Relaxed crystal structures

Cs2LiScI6 (P-3m1), relaxed in r2SCAN+rVV10:
{"group": "P-3m1", "cell": {"a": 8.155, "c": 6.892}, "sites": [["Cs", "2d", "1/3", "2/3", 0.2554], ["Li", "1a", 0, 0, 0], ["Sc", "1b", 0, 0, 0.5], ["I", "6i", 0.166, 0.834, 0.7437]]}

Cs2ScInI6 (P-3m1), relaxed in r2SCAN+rVV10:
{"group": "P-3m1", "cell": {"a": 8.216, "c": 8.182}, "sites": [["Cs", "2d", "1/3", "2/3", 0.3158], ["In", "1a", 0, 0, 0], ["Sc", "1b", 0, 0, 0.5], ["I", "6i", 0.1663, 0.8337, 0.7048]]}

CsScGeCl6 (F-43m), relaxed in r2SCAN+rVV10:
{"group": "F-43m", "cell": {"a": 10.247}, "sites": [["Cs", "4c", 0.25, 0.25, 0.25], ["Ge", "4b", 0.5, 0.5, 0.5], ["Sc", "4a", 0, 0, 0], ["Cl", "24f", 0.2428, 0, 0]]}

CsHg2ScCl6 (I-4m2), relaxed in r2SCAN+rVV10:
{"group": "I-4m2", "cell": {"a": 7.643, "c": 12.509}, "sites": [["Cs", "2c", 0, 0.5, 0.25], ["Sc", "2a", 0, 0, 0], ["Hg", "4e", 0, 0, 0.3994], ["Cl", "4e", 0, 0, 0.2077], ["Cl", "8g", 0.2258, 0.2258, 0]]}

CsHg2ScCl6 (Cm), relaxed in r2SCAN+rVV10:
{"group": "Cm", "cell": {"a": 11.898, "b": 7.165, "c": 8.714, "beta": 132.81}, "sites": [["Cs", "2a", 0, 0, 0], ["Hg", "2a", 0.442, 0, 0.5259], ["Hg", "2a", 0.4704, 0, 0.2585], ["Sc", "2a", 0.1892, 0, 0.6593], ["Cl", "2a", 0.4908, 0, 0.9947], ["Cl", "2a", 0.929, 0, 0.3477], ["Cl", "4b", 0.1764, 0.2451, 0.8467], ["Cl", "4b", 0.2593, 0.2381, 0.5222]]}
